Relaxed structures: Fm-3m CaSe(100) on I-42d CuAlTe2(110)

6 cells of CaSe(100) on 2 of CuAlTe2(110), with [011] along [1-10]; the film is strained by +1.6% and −4.8% in the plane and +0.6% along its normal. The learned potential PET-MAD placed the film on the substrate, for up to three pairs of terminations. DFT then relaxed up to 6 Å on each side of the interface, with the rest of the substrate held and the rest of the film rigid, and the same atoms of each slab alone.

The interface (18 Al, 42 Ca, 18 Cu, 42 Se and 36 Te atoms), relaxed in r2SCAN+rVV10:
156
Lattice="4.9333 6.9338 0 -9.7455 6.9338 0 0 0 51.2" pbc="T T F"
Te -0.092 2.566 6.61
Te -2.498 9.5 6.61
Te -4.996 6.087 6.952
Te 2.344 6.087 6.952
Cu -0.404 0.307 7.651
Al 1.873 3.648 7.743
Cu -2.81 7.241 7.651
Al -0.533 10.582 7.743
Cu -0.842 3.397 8.904
Cu -3.248 10.33 8.904
Te -3.499 2.682 9.141
Te -1.187 5.999 9.124
Al -6.095 7.007 9.116
Al 1.245 7.007 9.116
Te -5.905 9.616 9.141
Te -3.593 12.933 9.124
Te 0.058 2.599 11.203
Cu -4.847 3.472 11.186
Al -2.417 6.899 11.246
Te -2.348 9.533 11.203
Cu -7.253 10.406 11.186
Al -4.823 13.833 11.246
Te -4.896 6.05 11.275
Te 2.444 6.05 11.275
Te -6.083 9.503 13.325
Te 1.257 9.503 13.325
Al -1.203 3.467 13.363
Te -8.505 6.098 13.401
Te -1.166 6.098 13.401
Cu -6.076 6.934 13.363
Cu 1.264 6.934 13.363
Al -3.609 10.401 13.363
Cu 0 0 15.49
Te -0.007 2.569 15.528
Al -4.873 3.467 15.49
Al 2.467 3.467 15.49
Te -4.836 6.098 15.452
Te 2.504 6.098 15.452
Cu -2.406 6.934 15.49
Te -2.413 9.503 15.528
Cu -1.203 3.467 17.618
Te -1.21 6.036 17.58
Al -6.076 6.934 17.618
Al 1.264 6.934 17.618
Cu -3.609 10.401 17.618
Te -3.616 12.97 17.58
Te -3.633 2.631 17.655
Te -6.039 9.565 17.655
Te -2.259 9.508 19.603
Al -0.035 0.025 19.738
Te -0.011 2.658 19.705
Cu 2.401 3.526 19.692
Te -4.791 5.947 19.682
Te 2.417 6.082 19.796
Al -2.336 6.884 19.824
Cu 0.175 10.307 19.886
Cu -6.151 6.973 21.52
Al -3.661 10.451 21.571
Te -6.076 9.501 21.7
Al -1.191 3.454 21.921
Te -8.508 6.101 21.864
Cu 1.251 6.927 21.926
Te -1.166 6.086 22.131
Te 1.264 9.496 22.112
Te -5.023 6.302 23.685
Te -2.508 9.541 23.709
Te 0.234 2.4 23.858
Te 2.629 6.039 23.907
Al -5.156 3.802 24.002
Al -7.093 10.401 23.953
Cu -2.623 6.991 24.177
Cu -4.644 13.645 24.211
Se -6.154 9.611 26.192
Se -8.565 6.109 26.509
Se -0.255 10.612 26.54
Ca -5.682 6.676 26.591
Ca -3.243 10.145 26.614
Se -2.75 7.213 26.725
Ca 0.114 7.685 26.718
Ca 0.713 2.044 26.835
Ca -2.317 4.346 26.765
Ca 3.245 5.607 26.808
Se -2.081 1.514 26.944
Se 0.434 4.898 26.966
Ca -8.551 6.095 29.628
Se -5.696 6.679 29.606
Se -3.236 10.142 29.606
Ca -5.288 3.771 29.679
Se -2.47 4.369 29.746
Ca -2.816 7.24 29.662
Se 0.012 7.846 29.734
Ca -6.088 9.564 29.729
Ca -2.061 1.475 29.755
Se 0.841 2.031 29.757
Ca 0.409 4.943 29.762
Se 3.298 5.489 29.752
Se -2.052 1.469 32.673
Ca 0.806 2.046 32.673
Se -5.3 3.78 32.673
Ca -2.443 4.358 32.673
Se 0.415 4.936 32.673
Ca 3.273 5.513 32.673
Se -8.549 6.091 32.673
Ca -5.691 6.669 32.673
Se -2.833 7.247 32.673
Ca 0.024 7.825 32.673
Se -6.082 9.558 32.673
Ca -3.224 10.136 32.673
Ca -2.052 1.469 35.65
Se 0.806 2.046 35.65
Ca -5.3 3.78 35.65
Se -2.443 4.358 35.65
Ca 0.415 4.936 35.65
Se 3.273 5.513 35.65
Ca -8.549 6.091 35.65
Se -5.691 6.669 35.65
Ca -2.833 7.247 35.65
Se 0.024 7.825 35.65
Ca -6.082 9.558 35.65
Se -3.224 10.136 35.65
Se -2.052 1.469 38.627
Ca 0.806 2.046 38.627
Se -5.3 3.78 38.627
Ca -2.443 4.358 38.627
Se 0.415 4.936 38.627
Ca 3.273 5.513 38.627
Se -8.549 6.091 38.627
Ca -5.691 6.669 38.627
Se -2.833 7.247 38.627
Ca 0.024 7.825 38.627
Se -6.082 9.558 38.627
Ca -3.224 10.136 38.627
Ca -2.051 1.47 41.615
Se 0.805 2.048 41.572
Ca -5.299 3.781 41.615
Se -2.443 4.359 41.572
Ca 0.416 4.937 41.615
Se 3.272 5.515 41.572
Ca -8.548 6.092 41.615
Se -5.692 6.67 41.572
Ca -2.833 7.248 41.615
Se 0.024 7.826 41.572
Ca -6.081 9.559 41.615
Se -3.225 10.137 41.572
Ca 0.806 2.049 44.478
Ca -2.443 4.36 44.478
Ca 3.272 5.516 44.478
Ca -5.691 6.671 44.478
Ca 0.024 7.827 44.478
Ca -3.224 10.138 44.478
Se -2.052 1.471 44.597
Se -5.3 3.782 44.597
Se 0.415 4.938 44.597
Se -8.549 6.094 44.597
Se -2.834 7.249 44.597
Se -6.082 9.56 44.597

The strained slab of Fm-3m CaSe(100) alone (42 Ca and 42 Se atoms), relaxed in r2SCAN+rVV10:
84
Lattice="4.9333 6.9338 0 -9.7455 6.9338 0 0 0 32" pbc="T T F"
Se -2.056 1.471 7.053
Se -5.305 3.784 7.052
Se 0.411 4.939 7.054
Se -8.553 6.094 7.053
Se -2.838 7.249 7.053
Se -6.086 9.561 7.053
Ca 0.802 2.049 7.174
Ca -2.446 4.36 7.173
Ca 3.269 5.516 7.173
Ca -5.695 6.672 7.173
Ca 0.02 7.827 7.173
Ca -3.229 10.138 7.173
Ca -2.055 1.47 10.035
Ca -5.304 3.781 10.035
Ca 0.412 4.937 10.034
Ca -8.552 6.092 10.035
Ca -2.837 7.248 10.035
Ca -6.086 9.559 10.034
Se 0.802 2.049 10.078
Se -2.447 4.36 10.078
Se 3.268 5.515 10.078
Se -5.695 6.671 10.078
Se 0.02 7.827 10.078
Se -3.229 10.138 10.078
Se -2.055 1.469 13.024
Ca 0.803 2.047 13.024
Se -5.303 3.78 13.024
Ca -2.446 4.358 13.024
Se 0.412 4.936 13.024
Ca 3.269 5.514 13.024
Se -8.552 6.092 13.024
Ca -5.694 6.67 13.024
Se -2.837 7.247 13.024
Ca 0.021 7.825 13.024
Se -6.085 9.559 13.024
Ca -3.228 10.136 13.024
Ca -2.055 1.469 16.001
Se 0.803 2.047 16.001
Ca -5.303 3.78 16.001
Se -2.446 4.358 16.001
Ca 0.412 4.936 16.001
Se 3.269 5.514 16.001
Ca -8.552 6.092 16.001
Se -5.694 6.67 16.001
Ca -2.837 7.247 16.001
Se 0.021 7.825 16.001
Ca -6.085 9.559 16.001
Se -3.228 10.136 16.001
Se -2.055 1.469 18.978
Ca 0.803 2.047 18.978
Se -5.303 3.78 18.978
Ca -2.446 4.358 18.978
Se 0.412 4.936 18.978
Ca 3.269 5.514 18.978
Se -8.552 6.092 18.978
Ca -5.694 6.67 18.978
Se -2.837 7.247 18.978
Ca 0.021 7.825 18.978
Se -6.085 9.559 18.978
Ca -3.228 10.136 18.978
Se 0.802 2.049 21.923
Se -2.446 4.36 21.923
Se 3.269 5.515 21.923
Se -5.695 6.671 21.923
Se 0.02 7.827 21.923
Se -3.228 10.138 21.923
Ca -2.054 1.47 21.966
Ca -5.302 3.782 21.966
Ca 0.413 4.937 21.966
Ca -8.551 6.093 21.966
Ca -2.836 7.249 21.966
Ca -6.084 9.56 21.966
Ca 0.803 2.049 24.829
Ca -2.446 4.361 24.829
Ca 3.269 5.516 24.829
Ca -5.694 6.672 24.829
Ca 0.021 7.827 24.829
Ca -3.228 10.139 24.829
Se -2.055 1.472 24.948
Se -5.303 3.783 24.948
Se 0.412 4.939 24.948
Se -8.552 6.094 24.948
Se -2.837 7.25 24.948
Se -6.085 9.561 24.948
